Relaxed structures: C2/m Ga2O3(100) on P42/ncm AuI(001)

2 cells of Ga2O3(100) on 2 of AuI(001), with [001] along [110]; the film is strained by +4.2% and −0.5% in the plane and −2.0% along its normal. The learned potential PET-MAD placed the film on the substrate, for up to three pairs of terminations. DFT then relaxed up to 6 Å on each side of the interface, with the rest of the substrate held and the rest of the film rigid, and the same atoms of each slab alone.

The interface (12 Au, 32 Ga, 12 I and 48 O atoms), relaxed in r2SCAN+rVV10:
104
Lattice="4.2777 4.2777 0 -4.2777 4.2777 0 0 0 56" pbc="T T F"
I 0 2.143 6.637
I 0 6.42 6.637
Au 1.066 1.072 8.801
Au -1.066 3.21 8.802
Au 1.066 5.349 8.801
Au -1.066 7.488 8.802
I -2.139 4.278 10.962
I 2.139 4.278 10.962
I 0 2.139 13.669
I 0 6.417 13.669
Au -1.069 1.069 15.815
Au -3.208 3.208 15.815
Au 1.069 3.208 15.815
Au -1.069 5.347 15.815
I -2.139 4.278 17.961
I 2.139 4.278 17.961
I 0.047 2.139 20.682
I 0.048 6.42 20.7
Au -0.994 3.228 22.834
Au -3.14 5.372 22.833
Au 1.149 5.374 22.845
Au -0.996 7.517 22.845
I 2.246 4.335 24.996
I -1.996 4.368 24.975
O -0.906 3.241 27.954
O -3.049 5.385 27.956
O 1.545 5.698 27.974
O -0.592 7.836 27.973
Ga -0.743 1.269 28.206
Ga -2.894 3.396 28.202
Ga 0.316 4.466 28.74
Ga -1.823 6.606 28.74
O 1.379 3.39 29.8
O -0.761 5.528 29.799
O -0.731 1.283 30.089
O -2.869 3.422 30.086
Ga -1.826 2.327 31.108
Ga -3.964 4.465 31.108
Ga 1.463 3.474 31.735
Ga -0.676 5.613 31.734
O -0.624 3.524 31.92
O 1.262 5.414 31.861
O -2.763 5.662 31.92
O -0.876 7.552 31.861
O 1.321 3.343 33.712
O -0.818 5.482 33.712
O -0.593 1.397 33.798
O -2.731 3.536 33.798
Ga -0.778 3.346 33.873
Ga -2.917 5.485 33.873
Ga 2.497 4.504 34.619
Ga 0.358 6.643 34.619
O 1.39 5.536 35.663
O -0.749 7.675 35.663
O -0.683 3.457 35.786
O -2.821 5.596 35.786
Ga 0.351 2.352 36.831
Ga -1.787 4.491 36.831
Ga 1.488 5.648 37.575
Ga -0.651 7.787 37.575
O -0.838 1.18 37.654
O -2.977 3.319 37.654
O 1.527 3.516 37.735
O -0.612 5.655 37.735
O 1.325 5.486 39.535
O -0.814 7.625 39.535
O -0.588 3.54 39.621
O -2.727 5.679 39.621
Ga 1.365 3.35 39.697
Ga -0.774 5.489 39.697
Ga -1.777 2.369 40.443
Ga -3.916 4.508 40.443
O -0.745 1.263 41.486
O -2.884 3.402 41.486
O 1.46 3.461 41.609
O -0.678 5.6 41.609
Ga 0.356 4.495 42.654
Ga -1.783 6.634 42.654
Ga -0.646 1.374 43.398
Ga -2.785 3.513 43.398
O -0.833 3.323 43.478
O -2.972 5.462 43.478
O 1.531 5.66 43.558
O -0.607 7.798 43.558
O -0.799 1.204 45.351
O -2.938 3.343 45.351
O 1.591 3.589 45.411
O -0.547 5.728 45.411
Ga 1.391 5.527 45.55
Ga -0.748 7.666 45.55
Ga 0.401 2.4 46.167
Ga -1.738 4.538 46.167
O -0.697 3.44 47.185
O -2.836 5.579 47.185
O 1.478 5.616 47.488
O -0.661 7.755 47.488
Ga 2.539 4.539 48.552
Ga 0.401 6.678 48.552
Ga -0.675 3.461 49.071
Ga -2.814 5.6 49.071
O -0.514 1.486 49.346
O 1.308 3.306 49.322
O -2.653 3.625 49.346
O -0.831 5.445 49.322

The strained slab of C2/m Ga2O3(100) alone (32 Ga and 48 O atoms), relaxed in r2SCAN+rVV10:
80
Lattice="4.2777 4.2777 0 -4.2777 4.2777 0 0 0 34.56" pbc="T T F"
O -0.898 3.247 6.588
O -3.037 5.386 6.587
O 1.558 5.703 6.607
O -0.581 7.842 6.607
Ga -0.737 1.269 6.852
Ga -2.876 3.408 6.852
Ga 0.327 4.472 7.374
Ga -1.812 6.61 7.373
O 1.388 3.394 8.437
O -0.751 5.533 8.437
O -0.72 1.288 8.734
O -2.859 3.427 8.734
Ga -1.815 2.331 9.754
Ga -3.954 4.47 9.754
Ga 1.472 3.478 10.374
Ga -0.666 5.617 10.374
O 1.272 5.418 10.503
O -0.867 7.557 10.503
O -0.614 3.529 10.564
O -2.753 5.668 10.564
O -0.581 1.404 12.441
O 1.332 3.35 12.356
O -2.72 3.543 12.441
O -0.807 5.489 12.356
Ga -0.767 3.353 12.517
Ga -2.906 5.492 12.517
Ga 2.508 4.511 13.263
Ga 0.369 6.649 13.263
O 1.401 5.543 14.307
O -0.738 7.682 14.307
O -0.671 3.464 14.43
O -2.81 5.602 14.43
Ga 0.363 2.359 15.475
Ga -1.776 4.498 15.475
Ga 1.5 5.654 16.219
Ga -0.639 7.793 16.219
O -0.826 1.187 16.298
O -2.965 3.326 16.298
O 1.538 3.523 16.379
O -0.6 5.662 16.379
O 1.336 5.493 18.179
O -0.802 7.632 18.179
Ga 1.376 3.357 18.34
O -0.577 3.547 18.265
Ga -0.762 5.496 18.34
O -2.716 5.686 18.265
Ga -1.765 2.376 19.087
Ga -3.904 4.515 19.087
O -0.733 1.27 20.13
O -2.872 3.408 20.13
O 1.472 3.468 20.253
O -0.667 5.607 20.253
Ga 0.367 4.502 21.298
Ga -1.772 6.641 21.298
Ga -0.635 1.381 22.042
Ga -2.774 3.52 22.042
O -0.822 3.33 22.122
O -2.961 5.469 22.122
O 1.543 5.666 22.202
O -0.596 7.805 22.202
O -0.787 1.211 23.995
O -2.926 3.349 23.995
O 1.603 3.596 24.055
O -0.536 5.735 24.055
Ga 1.402 5.534 24.194
Ga -0.737 7.673 24.194
Ga 0.412 2.406 24.81
Ga -1.727 4.545 24.81
O -0.686 3.447 25.828
O -2.825 5.586 25.828
O 1.489 5.623 26.132
O -0.65 7.762 26.132
Ga 2.551 4.546 27.196
Ga 0.412 6.684 27.196
Ga -0.664 3.468 27.714
Ga -2.803 5.607 27.714
O -0.503 1.493 27.99
O 1.319 3.313 27.966
O -2.642 3.632 27.99
O -0.82 5.452 27.966
